Relaxed crystal structures

Mg3FeInN4 (P-42m), relaxed in r2SCAN:
{"group": "P-42m", "cell": {"a": 4.98, "c": 5.087}, "sites": [["Mg", "1a", 0, 0, 0], ["Mg", "2f", 0.5, 0, 0.5], ["Fe", "1b", 0.5, 0.5, 0.5], ["In", "1d", 0.5, 0.5, 0], ["N", "4n", 0.2646, 0.2646, 0.2768]]}

Mg3FeInN4 (P63mc), relaxed in r2SCAN:
{"group": "P6_3mc", "cell": {"a": 3.443, "c": 22.676}, "sites": [["N", "2a", 0, 0, 0], ["Mg", "2b", "1/3", "2/3", 0.0439], ["N", "2b", "1/3", "2/3", 0.1343], ["In", "2a", 0, 0, 0.164], ["N", "2a", 0, 0, 0.263], ["Mg", "2b", "1/3", "2/3", 0.2688], ["Fe", "2a", 0, 0, 0.3512], ["N", "2b", "1/3", "2/3", 0.3664], ["Mg", "2b", "1/3", "2/3", 0.4582]]}

Mg3FeInN4 (C2221), relaxed in r2SCAN:
{"group": "C222_1", "cell": {"a": 8.669, "b": 7.828, "c": 6.824}, "sites": [["Fe", "4b", 0, 0.3394, 0.25], ["In", "4a", 0.1586, 0, 0], ["Mg", "4a", 0.8385, 0, 0], ["Mg", "8c", 0.3506, 0.2182, 0.2504], ["N", "8c", 0.9945, 0.212, -0.0082], ["N", "8c", 0.2056, 0.4577, 0.2429]]}

Mg3FeInN4 (P3m1), relaxed in r2SCAN:
{"group": "P3m1", "cell": {"a": 3.374, "c": 11.105}, "sites": [["In", "1a", 0, 0, 0], ["N", "1b", "1/3", "2/3", 0.1244], ["Mg", "1c", "2/3", "1/3", 0.2047], ["N", "1c", "2/3", "1/3", 0.391], ["Mg", "1b", "1/3", "2/3", 0.4035], ["Fe", "1c", "2/3", "1/3", 0.5711], ["N", "1b", "1/3", "2/3", 0.6073], ["Mg", "1b", "1/3", "2/3", 0.7937], ["N", "1c", "2/3", "1/3", 0.878]]}

Mg3FeInN4 (Pbcn), relaxed in r2SCAN:
{"group": "Pbcn", "cell": {"a": 22.447, "b": 6.923, "c": 5.962}, "sites": [["Mg", "8d", 0.042, 0.1318, 0.0843], ["Mg", "8d", 0.0448, 0.3835, 0.5802], ["Mg", "8d", 0.2478, 0.3767, 0.5828], ["Fe", "8d", 0.1587, 0.3786, 0.2497], ["In", "8d", 0.1536, 0.1298, 0.75], ["N", "4c", 0, 0.3774, 0.25], ["N", "4c", 0, 0.8724, 0.25], ["N", "8d", 0.1335, 0.1407, 0.0985], ["N", "8d", 0.1382, 0.3952, 0.5685], ["N", "8d", 0.247, 0.3732, 0.2486]]}

Mg3FeInN4 (P21/c), relaxed in r2SCAN:
{"group": "P2_1/a", "cell": {"a": 5.801, "b": 6.744, "c": 11.145, "beta": 90.01}, "sites": [["In", "4e", 0.7539, 0.1243, -0.0021], ["N", "4e", 0.4176, 0.1274, 0.1168], ["N", "4e", 0.4196, 0.6217, 0.1296], ["Mg", "4e", 0.0914, 0.1339, 0.2058], ["Mg", "4e", 0.0785, 0.6181, 0.2047], ["N", "4e", 0.0997, 0.1399, 0.3915], ["N", "4e", 0.0721, 0.6153, 0.3897], ["Fe", "4e", 0.4217, 0.1284, 0.4274], ["Mg", "4e", 0.4185, 0.6171, 0.4059]]}

Mg3FeInN4 (Pna21), relaxed in r2SCAN:
{"group": "Pna2_1", "cell": {"a": 5.928, "b": 6.877, "c": 22.79}, "sites": [["N", "4a", 0.2529, 0.1253, 0], ["N", "4a", 0.2519, 0.624, -0.0043], ["Mg", "4a", 0.5881, 0.1254, 0.042], ["Mg", "4a", 0.5824, 0.6226, 0.0433], ["N", "4a", 0.5863, 0.1258, 0.1301], ["N", "4a", 0.5853, 0.6224, 0.1344], ["In", "4a", 0.257, 0.1307, 0.1632], ["In", "4a", 0.2464, 0.6215, 0.1628], ["N", "4a", 0.2664, 0.1396, 0.2617], ["N", "4a", 0.2388, 0.6156, 0.261], ["Fe", "4a", 0.5885, 0.1281, 0.2792], ["Mg", "4a", 0.5841, 0.6173, 0.2691], ["Mg", "4a", 0.2484, 0.117, 0.3611], ["Fe", "4a", 0.245, 0.6288, 0.3506], ["N", "4a", 0.5942, 0.1152, 0.3664], ["N", "4a", 0.5669, 0.6395, 0.3656], ["Mg", "4a", 0.5887, 0.1191, 0.4577], ["Mg", "4a", 0.573, 0.633, 0.4569]]}

Mg3FeInN4 (Pc), relaxed in r2SCAN:
{"group": "Pa", "cell": {"a": 5.928, "b": 6.88, "c": 22.823, "beta": 94.87}, "sites": [["N", "2a", 0.2467, 0.8734, -0.0057], ["N", "2a", 0.25, 0.3762, 0], ["Mg", "2a", 0.5925, 0.8738, 0.0407], ["Mg", "2a", 0.5982, 0.3761, 0.0434], ["N", "2a", 0.625, 0.8742, 0.1302], ["N", "2a", 0.6251, 0.3763, 0.1334], ["In", "2a", 0.3015, 0.8765, 0.1612], ["In", "2a", 0.3003, 0.3729, 0.1637], ["N", "2a", 0.333, 0.8774, 0.2578], ["N", "2a", 0.3334, 0.3711, 0.2637], ["In", "2a", 0.6718, 0.8816, 0.2919], ["In", "2a", 0.6826, 0.3706, 0.29], ["N", "2a", 0.6952, 0.8897, 0.3903], ["N", "2a", 0.7226, 0.3652, 0.3889], ["Fe", "2a", 0.3787, 0.8783, 0.4076], ["Mg", "2a", 0.3796, 0.3671, 0.3969], ["Mg", "2a", 0.7465, 0.8661, 0.4909], ["Fe", "2a", 0.7455, 0.3794, 0.4783], ["N", "2a", 0.4005, 0.8643, 0.4944], ["N", "2a", 0.43, 0.3909, 0.4943], ["Mg", "2a", 0.4328, 0.8653, 0.585], ["Mg", "2a", 0.4551, 0.3857, 0.5859], ["N", "2a", 0.7869, 0.8736, 0.6204], ["N", "2a", 0.794, 0.3746, 0.6314], ["Mg", "2a", 0.1271, 0.8833, 0.6701], ["Mg", "2a", 0.1487, 0.3669, 0.6713], ["N", "2a", 0.1525, 0.8906, 0.7602], ["N", "2a", 0.181, 0.365, 0.7602], ["Fe", "2a", 0.837, 0.8786, 0.778], ["Mg", "2a", 0.8376, 0.3666, 0.7688], ["Mg", "2a", 0.2038, 0.8678, 0.8605], ["Fe", "2a", 0.204, 0.3783, 0.8495], ["N", "2a", 0.8598, 0.865, 0.8655], ["N", "2a", 0.8866, 0.3895, 0.8648], ["Mg", "2a", 0.8958, 0.8664, 0.9567], ["Mg", "2a", 0.9083, 0.3849, 0.9564]]}

Mg3FeInN4 (P-1), relaxed in r2SCAN:
{"group": "P-1", "cell": {"a": 5.799, "b": 6.771, "c": 11.177, "alpha": 90.53, "beta": 89.94, "gamma": 90.46}, "sites": [["Mg", "2i", 0.7477, 0.1248, -0.0018], ["In", "2i", 0.26, 0.375, -0.0029], ["N", "2i", 0.424, 0.1242, 0.1145], ["N", "2i", 0.9194, 0.3717, 0.1141], ["N", "2i", 0.4234, 0.617, 0.1308], ["N", "2i", 0.9177, 0.8695, 0.1293], ["In", "2i", 0.0915, 0.1271, 0.2042], ["Mg", "2i", 0.5942, 0.3635, 0.2025], ["Mg", "2i", 0.0817, 0.6183, 0.2008], ["Mg", "2i", 0.5791, 0.8807, 0.2006], ["N", "2i", 0.0992, 0.1383, 0.3971], ["N", "2i", 0.6001, 0.3587, 0.3907], ["N", "2i", 0.0729, 0.6124, 0.3893], ["N", "2i", 0.5704, 0.8846, 0.3893], ["Fe", "2i", 0.4284, 0.1285, 0.4295], ["Fe", "2i", 0.9173, 0.3735, 0.4294], ["Mg", "2i", 0.4204, 0.6143, 0.4009], ["Mg", "2i", 0.9172, 0.8778, 0.4055]]}

Mg3FeInN4 (P2/m), relaxed in r2SCAN:
{"group": "P2/m", "cell": {"a": 5.827, "b": 3.359, "c": 11.145, "beta": 89.83}, "sites": [["In", "1d", 0.5, 0, 0], ["In", "1b", 0, 0.5, 0], ["N", "2m", 0.1674, 0, 0.1185], ["N", "2n", 0.6649, 0.5, 0.1278], ["Mg", "2m", 0.8393, 0, 0.2053], ["Mg", "2n", 0.3255, 0.5, 0.2055], ["N", "2m", 0.846, 0, 0.3912], ["N", "2n", 0.3146, 0.5, 0.3907], ["Fe", "2m", 0.1658, 0, 0.4256], ["Mg", "2n", 0.6613, 0.5, 0.4084]]}

Mg3FeInN4 (P1), relaxed in r2SCAN:
{"group": "P1", "cell": {"a": 5.914, "b": 6.86, "c": 22.864, "alpha": 90.04, "beta": 94.81, "gamma": 89.95}, "sites": [["N", "1a", 0.2467, 0.8734, -0.0057], ["N", "1a", 0.7478, 0.1263, -0.0064], ["N", "1a", 0.2479, 0.3763, -0.0018], ["N", "1a", 0.7509, 0.6252, -0.002], ["Mg", "1a", 0.593, 0.8734, 0.042], ["Mg", "1a", 0.095, 0.1241, 0.0421], ["In", "1a", 0.5991, 0.3755, 0.0456], ["Mg", "1a", 0.0986, 0.6261, 0.0449], ["N", "1a", 0.6292, 0.8707, 0.13], ["N", "1a", 0.1271, 0.1278, 0.13], ["N", "1a", 0.6269, 0.3753, 0.1367], ["N", "1a", 0.1241, 0.6195, 0.1335], ["In", "1a", 0.3032, 0.8749, 0.1622], ["In", "1a", 0.8071, 0.118, 0.1659], ["In", "1a", 0.2997, 0.3716, 0.1701], ["In", "1a", 0.8056, 0.6284, 0.1705], ["N", "1a", 0.3311, 0.8779, 0.257], ["N", "1a", 0.8281, 0.1323, 0.2592], ["N", "1a", 0.3483, 0.3712, 0.2663], ["N", "1a", 0.8292, 0.6216, 0.2669], ["In", "1a", 0.6728, 0.8845, 0.291], ["In", "1a", 0.1691, 0.1224, 0.291], ["Mg", "1a", 0.6849, 0.3697, 0.2918], ["In", "1a", 0.1826, 0.6269, 0.2894], ["N", "1a", 0.6946, 0.8891, 0.389], ["N", "1a", 0.1957, 0.1106, 0.389], ["N", "1a", 0.7238, 0.3638, 0.3873], ["N", "1a", 0.2227, 0.6347, 0.3879], ["Fe", "1a", 0.378, 0.8778, 0.4058], ["Fe", "1a", 0.8769, 0.1236, 0.4052], ["Mg", "1a", 0.3822, 0.3674, 0.393], ["Mg", "1a", 0.8775, 0.6303, 0.3924], ["Mg", "1a", 0.7464, 0.8654, 0.4863], ["Mg", "1a", 0.2452, 0.1348, 0.4865], ["Fe", "1a", 0.7452, 0.3792, 0.4754], ["Fe", "1a", 0.2443, 0.62, 0.476], ["N", "1a", 0.4008, 0.8646, 0.4931], ["N", "1a", 0.9008, 0.1348, 0.4931], ["N", "1a", 0.4301, 0.3908, 0.493], ["N", "1a", 0.9299, 0.6088, 0.4931], ["Mg", "1a", 0.4332, 0.8664, 0.5827], ["Mg", "1a", 0.9327, 0.134, 0.5826], ["Mg", "1a", 0.455, 0.3846, 0.5837], ["Mg", "1a", 0.9543, 0.6154, 0.5837], ["N", "1a", 0.7872, 0.8743, 0.6208], ["N", "1a", 0.2873, 0.1259, 0.6208], ["N", "1a", 0.7943, 0.3742, 0.6315], ["N", "1a", 0.2943, 0.6261, 0.6314], ["Mg", "1a", 0.1267, 0.8846, 0.6677], ["Mg", "1a", 0.627, 0.1158, 0.6678], ["Mg", "1a", 0.1484, 0.3662, 0.6688], ["Mg", "1a", 0.6484, 0.6341, 0.6689], ["N", "1a", 0.151, 0.8909, 0.7586], ["N", "1a", 0.6516, 0.1099, 0.7587], ["N", "1a", 0.1807, 0.365, 0.7586], ["N", "1a", 0.6806, 0.6357, 0.7588], ["Fe", "1a", 0.8352, 0.8789, 0.7756], ["Fe", "1a", 0.3357, 0.1216, 0.7755], ["Mg", "1a", 0.8365, 0.3672, 0.7648], ["Mg", "1a", 0.3362, 0.6334, 0.7647], ["Mg", "1a", 0.2009, 0.8678, 0.8558], ["Mg", "1a", 0.7016, 0.1333, 0.8563], ["Fe", "1a", 0.203, 0.3788, 0.8466], ["Fe", "1a", 0.7021, 0.6222, 0.8468], ["N", "1a", 0.8586, 0.8659, 0.8646], ["N", "1a", 0.3587, 0.1346, 0.864], ["N", "1a", 0.886, 0.3899, 0.8631], ["N", "1a", 0.3851, 0.6112, 0.863], ["Mg", "1a", 0.8995, 0.8676, 0.9548], ["Mg", "1a", 0.392, 0.128, 0.954], ["Mg", "1a", 0.9106, 0.385, 0.9535], ["Mg", "1a", 0.4037, 0.621, 0.9536]]}

Mg3In2N4 (P21/c), no spin, relaxed in r2SCAN:
{"group": "P2_1/a", "cell": {"a": 6.023, "b": 6.961, "c": 11.329, "beta": 89.94}, "sites": [["In", "4e", 0.7452, 0.1246, 0.0004], ["N", "4e", 0.4173, 0.123, 0.1217], ["N", "4e", 0.4163, 0.6269, 0.1168], ["Mg", "4e", 0.0788, 0.12, 0.1955], ["Mg", "4e", 0.0879, 0.6306, 0.1998], ["N", "4e", 0.0746, 0.1159, 0.3777], ["N", "4e", 0.0904, 0.6333, 0.3824], ["In", "4e", 0.4159, 0.1226, 0.4025], ["Mg", "4e", 0.4167, 0.6275, 0.4101]]}

Mg3In2N4 (Pna21), no spin, relaxed in r2SCAN:
{"group": "Pna2_1", "cell": {"a": 6.132, "b": 7.085, "c": 23.088}, "sites": [["N", "4a", 0.2493, 0.1243, -0.0011], ["N", "4a", 0.2496, 0.6259, 0], ["Mg", "4a", 0.5804, 0.1224, 0.0435], ["Mg", "4a", 0.585, 0.6272, 0.0432], ["N", "4a", 0.583, 0.1232, 0.1322], ["N", "4a", 0.5823, 0.6268, 0.131], ["In", "4a", 0.2466, 0.1228, 0.1576], ["In", "4a", 0.2519, 0.6275, 0.1599], ["N", "4a", 0.2424, 0.1175, 0.2547], ["N", "4a", 0.2544, 0.6312, 0.2568], ["In", "4a", 0.5818, 0.1237, 0.268], ["Mg", "4a", 0.5825, 0.627, 0.2695], ["Mg", "4a", 0.2499, 0.1268, 0.3598], ["In", "4a", 0.2505, 0.624, 0.363], ["N", "4a", 0.5777, 0.1318, 0.3697], ["N", "4a", 0.5902, 0.6168, 0.3711], ["Mg", "4a", 0.5798, 0.13, 0.4596], ["Mg", "4a", 0.5875, 0.6202, 0.4613]]}

Mg3FeInN4 (Cc), relaxed in r2SCAN:
{"group": "Cc", "cell": {"a": 23.204, "b": 6.876, "c": 5.94, "beta": 99.92}, "sites": [["Mg", "4a", 0, 0.1188, 0], ["Mg", "4a", 0.0011, 0.368, 0.505], ["Mg", "4a", 0.0994, 0.3767, 0.2354], ["Mg", "4a", 0.1863, 0.3739, 0.6257], ["Mg", "4a", 0.4137, 0.3744, 0.7761], ["Mg", "4a", 0.4172, 0.124, 0.2821], ["Fe", "4a", 0.1033, 0.1227, 0.7294], ["Fe", "4a", 0.1815, 0.1213, 0.1308], ["In", "4a", 0.2937, 0.3714, 0.3597], ["In", "4a", 0.2961, 0.1214, 0.8684], ["N", "4a", 0.0923, 0.1114, 0.053], ["N", "4a", 0.091, 0.3614, 0.5713], ["N", "4a", 0.1973, 0.3623, 0.2897], ["N", "4a", 0.1963, 0.1109, 0.8137], ["N", "4a", 0.3237, 0.3737, 0.7171], ["N", "4a", 0.3284, 0.1241, 0.2207], ["N", "4a", 0.4584, 0.3766, 0.1417], ["N", "4a", 0.4621, 0.1266, 0.6428]]}
